Relaxed structures from a DFT study of Zr in place of Ti at the 180° domain wall on (100) in tetragonal PbTiO3

They can include metastable forms and reference structures, such as a clean host or a free molecule. Learned potentials proposed many of the starting structures, and made any amorphous part.

The defect with the wall at one place (O243Pb81Ti80Zr), relaxed in r2SCAN+rVV10:
405
Lattice="12.3987 0 0 0 11.7158 0 0.0004 0.0001 35.1343" pbc="T T T"
Pb 4.101 0.199 0.007
Pb 8.234 0.199 0.009
Pb 12.369 0.2 0.007
O 2.031 1.866 0.009
O 6.165 1.867 0.009
O 10.297 1.867 0.009
Pb 4.101 4.104 0.007
Pb 8.236 4.104 0.006
Pb 12.37 4.104 0.006
O 2.033 5.772 0.009
O 6.164 5.773 0.008
O 10.297 5.772 0.008
Pb 4.101 8.009 0.009
Pb 8.234 8.01 0.009
Pb 12.365 8.009 0.011
O 2.032 9.678 0.009
O 6.164 9.677 0.009
O 10.298 9.677 0.009
O 0.071 1.92 1.928
O 4.204 1.919 1.928
O 8.337 1.92 1.928
O 0.071 5.825 1.927
O 4.204 5.825 1.928
O 8.337 5.825 1.928
O 0.071 9.73 1.928
O 4.204 9.73 1.928
O 8.337 9.73 1.927
Ti 1.883 2.01 1.95
Ti 6.016 2.01 1.95
Ti 10.149 2.011 1.95
O 2.143 3.88 1.97
O 6.276 3.88 1.971
O 10.409 3.88 1.971
Ti 1.883 5.915 1.951
Ti 6.016 5.915 1.95
Ti 10.149 5.915 1.951
O 2.144 7.785 1.971
O 6.276 7.785 1.97
O 10.41 7.785 1.97
Ti 1.883 9.821 1.951
Ti 6.016 9.821 1.951
Ti 10.149 9.821 1.951
O 2.143 11.69 1.971
O 6.277 11.691 1.971
O 10.408 11.691 1.971
Pb 3.766 0.036 3.906
Pb 7.898 0.036 3.906
Pb 12.031 0.036 3.906
O 2.183 1.925 3.909
O 6.316 1.925 3.909
O 10.449 1.925 3.909
Pb 3.765 3.941 3.906
Pb 7.899 3.94 3.905
Pb 12.031 3.941 3.906
O 2.183 5.83 3.909
O 6.316 5.83 3.909
O 10.449 5.831 3.909
Pb 3.766 7.846 3.906
Pb 7.898 7.846 3.907
Pb 12.031 7.846 3.907
O 2.183 9.735 3.909
O 6.316 9.736 3.909
O 10.448 9.735 3.909
O 0.089 1.934 5.856
O 4.223 1.934 5.856
O 8.355 1.934 5.856
Ti 1.862 1.96 5.856
Ti 5.995 1.96 5.856
Ti 10.128 1.96 5.856
O 2.185 3.891 5.856
O 6.318 3.891 5.857
O 10.45 3.891 5.857
O 0.089 5.839 5.857
O 4.223 5.839 5.856
O 8.355 5.84 5.857
Ti 1.862 5.865 5.856
Ti 5.995 5.865 5.856
Ti 10.128 5.865 5.856
O 2.185 7.796 5.856
O 6.318 7.796 5.856
O 10.45 7.796 5.857
O 0.089 9.744 5.856
O 4.222 9.744 5.856
O 8.355 9.744 5.856
Ti 1.862 9.771 5.855
Ti 5.995 9.771 5.856
Ti 10.127 9.771 5.856
O 2.185 11.702 5.856
O 6.317 11.702 5.857
O 10.45 11.702 5.856
Pb 3.766 0.036 7.804
Pb 7.899 0.036 7.805
Pb 12.031 0.036 7.805
O 2.184 1.925 7.804
O 6.316 1.925 7.804
O 10.449 1.925 7.804
Pb 3.766 3.941 7.805
Pb 7.899 3.941 7.805
Pb 12.032 3.941 7.806
O 2.184 5.83 7.804
O 6.316 5.831 7.804
O 10.449 5.83 7.804
Pb 3.766 7.846 7.805
Pb 7.899 7.845 7.804
Pb 12.031 7.846 7.805
O 2.183 9.735 7.803
O 6.316 9.735 7.804
O 10.449 9.736 7.804
O 2.145 3.88 9.742
O 6.278 3.88 9.743
O 10.408 3.88 9.742
O 2.145 7.785 9.741
O 6.278 7.785 9.744
O 10.41 7.785 9.743
O 2.145 11.691 9.742
O 6.278 11.691 9.743
O 10.41 11.69 9.742
O 0.072 1.919 9.786
O 4.206 1.92 9.786
O 8.338 1.919 9.785
Ti 1.884 2.01 9.762
Ti 6.018 2.011 9.761
Ti 10.15 2.011 9.762
O 0.072 5.825 9.786
O 4.206 5.825 9.786
O 8.338 5.826 9.786
Ti 1.883 5.915 9.762
Ti 6.017 5.915 9.761
Ti 10.15 5.915 9.762
O 0.072 9.73 9.785
O 4.205 9.73 9.785
O 8.337 9.73 9.785
Ti 1.883 9.821 9.759
Ti 6.017 9.821 9.761
Ti 10.149 9.821 9.761
Pb 4.1 0.2 11.701
Pb 8.234 0.199 11.701
Pb 12.368 0.2 11.703
O 2.035 1.867 11.703
O 6.167 1.867 11.705
O 10.298 1.866 11.705
Pb 4.099 4.104 11.703
Pb 8.236 4.104 11.703
Pb 12.375 4.104 11.71
O 2.035 5.771 11.703
O 6.167 5.772 11.706
O 10.297 5.773 11.705
Pb 4.101 8.009 11.702
Pb 8.233 8.009 11.7
Pb 12.366 8.009 11.703
O 2.034 9.677 11.701
O 6.166 9.677 11.704
O 10.297 9.677 11.703
O 3.998 1.922 13.625
O 8.129 1.92 13.623
O 12.259 1.921 13.621
Ti 2.187 2.009 13.647
Ti 6.318 2.009 13.645
Ti 10.448 2.009 13.645
O 3.998 5.823 13.625
O 8.129 5.824 13.623
O 12.26 5.825 13.621
Ti 2.187 5.914 13.649
Ti 6.317 5.914 13.645
Ti 10.448 5.914 13.645
O 3.997 9.73 13.622
O 8.128 9.73 13.621
O 12.258 9.731 13.618
Ti 2.185 9.821 13.64
Ti 6.317 9.82 13.644
Ti 10.447 9.82 13.643
O 1.92 3.88 13.659
O 6.058 3.879 13.669
O 10.186 3.88 13.667
O 1.924 7.784 13.663
O 6.058 7.784 13.668
O 10.188 7.785 13.668
O 1.924 11.693 13.663
O 6.057 11.691 13.669
O 10.187 11.691 13.668
Pb 0.298 0.035 15.596
Pb 4.439 0.029 15.607
Pb 8.566 0.029 15.601
O 1.883 1.935 15.602
O 6.023 1.926 15.61
O 10.149 1.927 15.607
Pb 0.304 3.934 15.604
Pb 4.438 3.936 15.605
Pb 8.566 3.936 15.599
O 1.885 5.823 15.602
O 6.023 5.83 15.61
O 10.148 5.831 15.607
Pb 0.297 7.838 15.595
Pb 4.439 7.843 15.607
Pb 8.565 7.844 15.601
O 1.876 9.736 15.588
O 6.024 9.736 15.605
O 10.141 9.737 15.602
O 1.879 3.892 17.544
O 1.878 7.787 17.537
O 3.982 9.747 17.538
O 8.118 9.747 17.545
O 12.229 9.747 17.524
Ti 2.208 9.762 17.526
Ti 10.463 9.762 17.55
O 1.878 11.713 17.538
O 3.983 1.939 17.554
O 8.116 1.939 17.552
O 12.232 1.931 17.56
Ti 2.213 1.956 17.553
Ti 6.346 1.954 17.553
Ti 10.456 1.953 17.555
O 6.023 3.892 17.562
O 10.145 3.892 17.561
O 3.983 5.84 17.553
O 8.115 5.84 17.552
O 12.232 5.849 17.56
Ti 2.214 5.851 17.553
Ti 6.346 5.853 17.553
Ti 10.456 5.856 17.554
O 6.021 7.795 17.56
O 10.146 7.796 17.562
Ti 6.348 9.761 17.553
O 6.02 11.704 17.561
O 10.147 11.703 17.563
O 1.848 9.746 19.423
Pb 4.469 0.002 19.51
Pb 0.27 0.053 19.457
O 6.023 1.938 19.515
O 10.147 1.936 19.515
O 1.88 1.957 19.503
Pb 0.292 3.9 19.507
Pb 4.444 3.9 19.519
Pb 8.567 3.902 19.517
O 1.881 5.827 19.504
O 6.023 5.843 19.515
O 10.147 5.846 19.515
Pb 0.271 7.75 19.454
Pb 4.47 7.8 19.511
Pb 8.565 7.821 19.528
O 6.05 9.748 19.501
O 10.151 9.748 19.516
Pb 8.566 11.698 19.529
O 6.047 0.001 21.473
O 1.842 0.079 21.472
Ti 6.348 1.947 21.473
O 8.117 1.946 21.473
Ti 10.46 1.948 21.472
Ti 2.208 1.967 21.473
O 3.982 1.954 21.472
O 12.225 1.966 21.472
O 1.862 3.894 21.473
O 6.026 3.893 21.473
O 10.13 3.893 21.473
Ti 2.208 5.822 21.472
O 3.982 5.831 21.473
Ti 6.349 5.845 21.472
O 8.118 5.839 21.473
Ti 10.461 5.844 21.471
O 12.225 5.82 21.473
O 1.842 7.709 21.474
O 6.048 7.784 21.474
O 10.147 7.8 21.474
O 4.134 9.748 21.474
O 8.112 9.75 21.473
Zr 2.172 9.752 21.472
Ti 6.316 9.755 21.472
Ti 10.469 9.753 21.472
O 12.242 9.751 21.473
O 10.147 11.702 21.473
O 6.024 1.941 23.431
O 10.148 1.938 23.431
O 1.881 1.958 23.442
Pb 0.291 3.895 23.438
Pb 4.443 3.896 23.427
Pb 8.566 3.896 23.426
O 1.881 5.828 23.442
O 6.024 5.844 23.431
O 10.148 5.847 23.432
Pb 4.469 7.796 23.435
Pb 8.564 7.815 23.415
O 6.05 9.75 23.445
O 10.151 9.751 23.43
Pb 4.468 11.712 23.437
Pb 8.565 11.692 23.416
Pb 0.269 0.046 23.49
Pb 0.27 7.743 23.489
O 1.848 9.751 23.522
Ti 2.213 1.947 25.391
O 3.982 1.943 25.388
Ti 6.346 1.946 25.39
O 8.114 1.943 25.39
Ti 10.456 1.944 25.389
O 12.231 1.934 25.381
O 1.88 3.893 25.403
O 6.023 3.893 25.387
O 10.145 3.893 25.387
Ti 2.213 5.843 25.39
O 3.982 5.843 25.389
Ti 6.346 5.844 25.39
O 8.114 5.843 25.391
Ti 10.456 5.846 25.388
O 12.231 5.852 25.381
O 1.878 7.789 25.409
O 6.021 7.797 25.388
O 10.147 7.798 25.386
Ti 2.208 9.753 25.418
O 3.981 9.751 25.402
Ti 6.348 9.753 25.392
O 8.118 9.752 25.398
Ti 10.463 9.752 25.393
O 12.228 9.752 25.416
O 1.878 11.714 25.409
O 6.021 11.706 25.387
O 10.146 11.705 25.386
O 1.882 1.946 27.346
O 6.02 1.94 27.339
O 10.146 1.939 27.341
Pb 0.304 3.9 27.342
Pb 4.437 3.9 27.34
Pb 8.566 3.899 27.346
O 1.881 5.837 27.346
O 6.02 5.844 27.339
O 10.146 5.845 27.341
Pb 0.298 7.8 27.349
Pb 4.439 7.805 27.338
Pb 8.567 7.805 27.343
O 6.021 9.75 27.344
O 10.139 9.75 27.346
Pb 0.298 11.714 27.349
Pb 4.439 11.708 27.339
Pb 8.567 11.707 27.343
O 1.874 9.749 27.36
O 3.978 1.939 29.296
O 8.109 1.938 29.298
O 12.24 1.938 29.3
Ti 2.208 1.952 29.294
Ti 6.339 1.95 29.295
Ti 10.469 1.951 29.296
O 1.882 3.892 29.297
O 6.016 3.893 29.291
O 10.146 3.892 29.292
O 3.979 5.842 29.296
O 8.109 5.843 29.298
O 12.24 5.842 29.3
Ti 2.207 5.856 29.294
Ti 6.339 5.856 29.295
Ti 10.469 5.856 29.296
O 1.884 7.796 29.296
O 6.016 7.798 29.292
O 10.147 7.797 29.293
O 3.978 9.749 29.299
O 8.109 9.748 29.302
O 12.239 9.748 29.304
Ti 2.207 9.762 29.302
Ti 6.338 9.761 29.297
Ti 10.469 9.761 29.298
O 1.884 11.705 29.296
O 6.016 11.704 29.292
O 10.147 11.704 29.293
Pb 0.301 0.033 31.244
Pb 4.434 0.03 31.242
Pb 8.566 0.03 31.244
O 1.885 1.927 31.244
O 6.017 1.927 31.242
O 10.148 1.927 31.242
Pb 0.302 3.936 31.241
Pb 4.434 3.936 31.241
Pb 8.566 3.936 31.244
O 1.885 5.831 31.243
O 6.017 5.832 31.241
O 10.148 5.831 31.242
Pb 0.301 7.84 31.245
Pb 4.434 7.84 31.243
Pb 8.566 7.841 31.244
O 1.883 9.737 31.245
O 6.015 9.738 31.243
O 10.147 9.737 31.244
O 3.995 1.921 33.225
O 8.127 1.921 33.225
O 12.26 1.921 33.225
Ti 2.184 2.01 33.2
Ti 6.315 2.01 33.201
Ti 10.449 2.01 33.202
O 1.922 3.88 33.183
O 6.054 3.881 33.181
O 10.186 3.88 33.182
O 3.995 5.826 33.224
O 8.127 5.825 33.225
O 12.26 5.826 33.225
Ti 2.184 5.915 33.2
Ti 6.316 5.915 33.202
Ti 10.449 5.915 33.201
O 1.923 7.786 33.181
O 6.054 7.786 33.18
O 10.188 7.786 33.181
O 3.995 9.732 33.225
O 8.127 9.731 33.225
O 12.26 9.731 33.225
Ti 2.183 9.82 33.203
Ti 6.315 9.82 33.202
Ti 10.449 9.82 33.202
O 1.922 11.691 33.182
O 6.054 11.691 33.181
O 10.187 11.691 33.181

The defect with the wall at one place (O243Pb81Ti80Zr), relaxed in r2SCAN+rVV10:
405
Lattice="12.3987 0 0 0 11.7158 0 0.0004 0.0001 35.1343" pbc="T T T"
Pb 4.099 4.104 0
O 0.074 1.922 1.916
O 4.211 1.921 1.911
O 8.342 1.92 1.914
Ti 1.885 2.009 1.938
Ti 6.023 2.009 1.935
Ti 10.153 2.009 1.936
O 2.151 3.88 1.95
O 0.073 5.823 1.915
O 4.211 5.825 1.911
O 8.342 5.824 1.914
Ti 1.885 5.914 1.939
Ti 6.023 5.914 1.935
Ti 10.154 5.914 1.936
O 0.074 9.731 1.913
O 4.213 9.731 1.908
O 8.343 9.731 1.91
Ti 1.886 9.82 1.93
Ti 6.024 9.82 1.935
Ti 10.154 9.82 1.935
O 6.284 3.88 1.958
O 10.412 3.88 1.961
O 2.147 7.784 1.953
O 6.283 7.785 1.958
O 10.413 7.785 1.959
O 2.147 11.692 1.953
O 6.283 11.691 1.957
O 10.413 11.691 1.959
Pb 3.774 0.035 3.886
Pb 7.904 0.029 3.893
Pb 12.031 0.03 3.897
O 2.189 1.934 3.892
O 6.322 1.927 3.898
O 10.448 1.927 3.901
Pb 3.768 3.935 3.894
Pb 7.905 3.936 3.888
Pb 12.033 3.936 3.896
O 2.187 5.824 3.892
O 6.323 5.831 3.898
O 10.448 5.831 3.9
Pb 3.774 7.837 3.886
Pb 7.905 7.842 3.892
Pb 12.032 7.843 3.898
O 2.196 9.736 3.879
O 6.329 9.738 3.893
O 10.447 9.737 3.896
O 0.089 1.94 5.844
O 8.356 1.939 5.843
Ti 1.859 1.956 5.843
Ti 6.015 1.952 5.845
Ti 10.125 1.954 5.844
O 2.193 3.892 5.834
O 0.089 5.84 5.844
O 4.238 5.848 5.85
O 8.356 5.84 5.843
Ti 1.859 5.851 5.844
Ti 6.015 5.855 5.845
Ti 10.125 5.852 5.844
O 2.194 7.787 5.828
O 0.09 9.747 5.83
O 4.242 9.747 5.815
O 8.353 9.748 5.835
Ti 1.864 9.762 5.817
Ti 6.008 9.761 5.841
Ti 10.123 9.761 5.843
O 2.193 11.713 5.829
O 4.238 1.931 5.851
O 6.326 3.892 5.852
O 10.448 3.892 5.853
O 6.324 7.796 5.852
O 10.45 7.796 5.852
O 6.324 11.703 5.853
O 10.451 11.704 5.852
Pb 3.802 0.053 7.747
Pb 3.801 7.75 7.746
O 2.225 9.747 7.714
Pb 12.002 0.001 7.8
O 6.324 1.937 7.805
O 10.448 1.939 7.805
O 2.191 1.957 7.794
Pb 3.78 3.901 7.798
Pb 7.904 3.9 7.808
Pb 12.027 3.9 7.809
O 2.191 5.826 7.794
O 6.324 5.845 7.805
O 10.448 5.843 7.806
Pb 7.905 7.818 7.819
Pb 12.001 7.799 7.8
O 6.32 9.749 7.807
O 10.422 9.749 7.792
Pb 7.905 11.697 7.819
O 10.425 0.002 9.763
O 2.23 0.078 9.763
Ti 6.011 1.948 9.763
O 8.354 1.946 9.763
Ti 10.123 1.946 9.763
O 0.09 1.954 9.763
Ti 1.864 1.968 9.762
O 4.247 1.966 9.764
O 2.209 3.894 9.764
O 6.342 3.893 9.764
O 10.446 3.893 9.764
O 0.09 5.832 9.763
Ti 1.864 5.822 9.763
O 4.246 5.82 9.763
Ti 6.011 5.843 9.762
O 8.354 5.839 9.764
Ti 10.123 5.844 9.763
O 2.23 7.709 9.763
O 6.324 7.8 9.764
O 10.424 7.785 9.764
Zr 1.899 9.753 9.763
O 4.23 9.75 9.763
Ti 6.003 9.753 9.762
O 8.36 9.751 9.763
Ti 10.155 9.753 9.762
O 12.337 9.75 9.764
O 6.324 11.702 9.764
O 6.324 1.938 11.722
O 10.448 1.94 11.722
O 2.191 1.958 11.732
Pb 3.781 3.896 11.728
Pb 7.906 3.896 11.717
Pb 12.029 3.895 11.717
O 2.191 5.828 11.732
O 6.324 5.847 11.722
O 10.448 5.845 11.721
Pb 7.907 7.814 11.706
Pb 12.003 7.794 11.726
O 6.32 9.751 11.72
O 10.422 9.751 11.735
Pb 7.906 11.692 11.706
Pb 12.003 11.711 11.726
Pb 3.803 0.048 11.778
Pb 3.803 7.744 11.78
O 2.225 9.75 11.812
O 0.091 1.943 13.679
Ti 1.859 1.947 13.681
O 4.24 1.934 13.672
Ti 6.015 1.944 13.679
O 8.357 1.942 13.681
Ti 10.125 1.946 13.68
O 2.193 3.893 13.694
O 6.327 3.893 13.677
O 10.449 3.893 13.676
O 0.09 5.843 13.679
Ti 1.859 5.843 13.681
Ti 6.015 5.847 13.679
O 8.357 5.843 13.68
Ti 10.125 5.844 13.68
O 4.24 5.852 13.671
O 2.194 7.788 13.7
O 6.325 7.798 13.676
O 10.451 7.797 13.677
O 0.092 9.751 13.692
Ti 1.865 9.753 13.708
O 4.243 9.751 13.707
Ti 6.009 9.753 13.683
O 8.354 9.751 13.688
Ti 10.124 9.753 13.681
O 2.194 11.714 13.7
O 6.325 11.704 13.677
O 10.451 11.705 13.678
Pb 3.775 -0.001 15.639
O 2.192 1.946 15.637
O 6.325 1.939 15.632
O 10.452 1.939 15.629
Pb 3.769 3.899 15.633
Pb 7.906 3.9 15.636
Pb 12.035 3.899 15.63
O 2.191 5.837 15.637
O 6.325 5.843 15.631
O 10.452 5.843 15.629
Pb 3.775 7.801 15.64
Pb 7.905 7.807 15.633
Pb 12.033 7.807 15.628
O 6.332 9.749 15.637
O 10.451 9.749 15.634
Pb 7.905 11.709 15.633
Pb 12.033 11.709 15.628
O 2.199 9.749 15.65
O 0.094 1.939 17.586
O 4.231 1.938 17.59
O 8.362 1.938 17.588
Ti 1.865 1.952 17.584
Ti 6.002 1.951 17.586
Ti 10.133 1.951 17.585
O 2.191 3.892 17.587
O 6.326 3.892 17.582
O 10.455 3.892 17.58
O 0.094 5.841 17.586
O 4.231 5.842 17.59
O 8.362 5.842 17.589
Ti 1.865 5.855 17.584
Ti 6.002 5.856 17.586
Ti 10.133 5.856 17.585
O 2.189 7.796 17.587
O 6.325 7.797 17.583
O 10.455 7.796 17.582
O 0.095 9.747 17.59
O 4.233 9.748 17.594
O 8.363 9.748 17.592
Ti 1.866 9.762 17.592
Ti 6.003 9.762 17.587
Ti 10.133 9.762 17.586
O 2.189 11.704 17.587
O 6.325 11.703 17.583
O 10.455 11.703 17.582
Pb 3.772 0.032 19.534
Pb 7.906 0.031 19.534
Pb 12.037 0.031 19.532
O 2.188 1.927 19.534
O 6.323 1.927 19.532
O 10.454 1.927 19.531
Pb 3.771 3.935 19.532
Pb 7.906 3.936 19.534
Pb 12.037 3.936 19.532
O 2.188 5.831 19.534
O 6.323 5.831 19.532
O 10.454 5.831 19.531
Pb 3.772 7.839 19.534
Pb 7.906 7.841 19.534
Pb 12.037 7.841 19.532
O 2.19 9.736 19.536
O 6.325 9.737 19.534
O 10.456 9.736 19.533
O 0.077 1.92 21.514
O 4.211 1.92 21.515
O 8.344 1.92 21.515
Ti 1.888 2.009 21.49
Ti 6.022 2.009 21.491
Ti 10.156 2.009 21.491
O 2.151 3.88 21.473
O 6.284 3.88 21.471
O 10.416 3.88 21.47
O 0.077 5.825 21.515
O 4.211 5.826 21.515
O 8.344 5.825 21.514
Ti 1.888 5.915 21.49
Ti 6.022 5.914 21.491
Ti 10.156 5.914 21.491
O 2.15 7.785 21.473
O 6.284 7.785 21.471
O 10.417 7.785 21.471
O 0.077 9.731 21.515
O 4.211 9.731 21.515
O 8.345 9.73 21.515
Ti 1.889 9.82 21.493
Ti 6.022 9.82 21.491
Ti 10.156 9.82 21.491
O 2.15 11.691 21.472
O 6.284 11.691 21.471
O 10.416 11.691 21.47
Pb 4.104 0.199 23.432
Pb 8.236 0.199 23.432
Pb 12.371 0.199 23.433
O 2.039 1.866 23.433
O 6.174 1.867 23.433
O 10.306 1.866 23.433
Pb 4.101 4.104 23.43
Pb 8.238 4.104 23.432
Pb 12.372 4.104 23.433
O 2.04 5.771 23.433
O 6.174 5.772 23.433
O 10.306 5.772 23.433
Pb 4.103 8.009 23.431
Pb 8.236 8.009 23.43
Pb 12.37 8.009 23.432
O 2.04 9.677 23.433
O 6.174 9.677 23.433
O 10.306 9.677 23.433
O 4.001 1.919 25.352
O 8.134 1.919 25.352
O 12.266 1.919 25.352
Ti 2.189 2.01 25.375
Ti 6.322 2.01 25.374
Ti 10.455 2.01 25.375
O 1.929 3.879 25.395
O 6.062 3.88 25.396
O 10.194 3.879 25.395
O 4.001 5.825 25.352
O 8.134 5.824 25.352
O 12.267 5.824 25.351
Ti 2.189 5.915 25.375
Ti 6.322 5.915 25.374
Ti 10.455 5.915 25.374
O 1.929 7.785 25.395
O 6.062 7.785 25.395
O 10.195 7.785 25.395
O 4.001 9.73 25.352
O 8.134 9.73 25.352
O 12.267 9.73 25.352
Ti 2.189 9.82 25.375
Ti 6.322 9.82 25.374
Ti 10.455 9.821 25.374
O 1.928 11.69 25.395
O 6.062 11.69 25.395
O 10.194 11.69 25.395
Pb 0.306 0.036 27.331
Pb 4.44 0.035 27.33
Pb 8.572 0.035 27.33
O 1.889 1.924 27.333
O 6.022 1.924 27.333
O 10.155 1.924 27.333
Pb 0.307 3.941 27.331
Pb 4.439 3.941 27.33
Pb 8.572 3.941 27.33
O 1.889 5.83 27.333
O 6.022 5.83 27.333
O 10.155 5.83 27.333
Pb 0.306 7.846 27.331
Pb 4.44 7.846 27.33
Pb 8.572 7.846 27.329
O 1.889 9.735 27.333
O 6.022 9.735 27.333
O 10.155 9.735 27.333
O 3.983 1.933 29.281
O 8.115 1.933 29.281
O 12.248 1.933 29.28
Ti 2.211 1.96 29.28
Ti 6.343 1.96 29.28
Ti 10.476 1.96 29.28
O 1.887 3.89 29.281
O 6.02 3.89 29.281
O 10.153 3.89 29.281
O 3.982 5.839 29.281
O 8.115 5.838 29.281
O 12.248 5.839 29.28
Ti 2.21 5.865 29.28
Ti 6.343 5.865 29.28
Ti 10.476 5.865 29.28
O 1.887 7.796 29.28
O 6.02 7.796 29.281
O 10.153 7.796 29.281
O 3.983 9.744 29.28
O 8.116 9.744 29.281
O 12.248 9.744 29.28
Ti 2.211 9.771 29.28
Ti 6.343 9.77 29.28
Ti 10.476 9.771 29.28
O 1.887 11.701 29.281
O 6.021 11.701 29.281
O 10.153 11.701 29.281
Pb 0.306 0.037 31.229
Pb 4.44 0.036 31.229
Pb 8.572 0.036 31.229
O 1.888 1.924 31.228
O 6.022 1.924 31.229
O 10.154 1.924 31.229
Pb 0.306 3.941 31.23
Pb 4.439 3.941 31.23
Pb 8.572 3.941 31.229
O 1.888 5.83 31.228
O 6.021 5.83 31.229
O 10.155 5.83 31.229
Pb 0.306 7.846 31.229
Pb 4.44 7.845 31.229
Pb 8.572 7.846 31.229
O 1.889 9.735 31.228
O 6.022 9.735 31.228
O 10.154 9.735 31.229
O 4 1.919 33.21
O 8.133 1.919 33.21
O 12.265 1.919 33.21
Ti 2.189 2.01 33.187
Ti 6.321 2.011 33.186
Ti 10.453 2.01 33.186
O 1.927 3.88 33.166
O 6.062 3.88 33.166
O 10.192 3.88 33.167
O 4 5.825 33.21
O 8.133 5.824 33.21
O 12.265 5.824 33.21
Ti 2.189 5.915 33.187
Ti 6.321 5.915 33.187
Ti 10.454 5.915 33.186
O 1.927 7.785 33.166
O 6.06 7.785 33.167
O 10.193 7.785 33.167
O 4 9.73 33.21
O 8.134 9.729 33.209
O 12.266 9.73 33.209
Ti 2.189 9.82 33.184
Ti 6.322 9.821 33.185
Ti 10.454 9.82 33.185
O 1.926 11.69 33.166
O 6.061 11.69 33.168
O 10.193 11.69 33.167
Pb 4.108 0.199 35.127
Pb 8.24 0.198 35.127
Pb 12.375 0.2 35.125
O 2.035 1.867 35.127
O 6.172 1.867 35.129
O 10.302 1.867 35.13
Pb 8.241 4.104 35.127
Pb 12.376 4.104 35.127
O 2.035 5.77 35.127
O 6.173 5.773 35.129
O 10.302 5.772 35.13
Pb 4.11 8.009 35.126
Pb 8.241 8.009 35.126
Pb 12.374 8.008 35.126
O 2.036 9.677 35.125
O 6.173 9.676 35.127
O 10.304 9.677 35.128
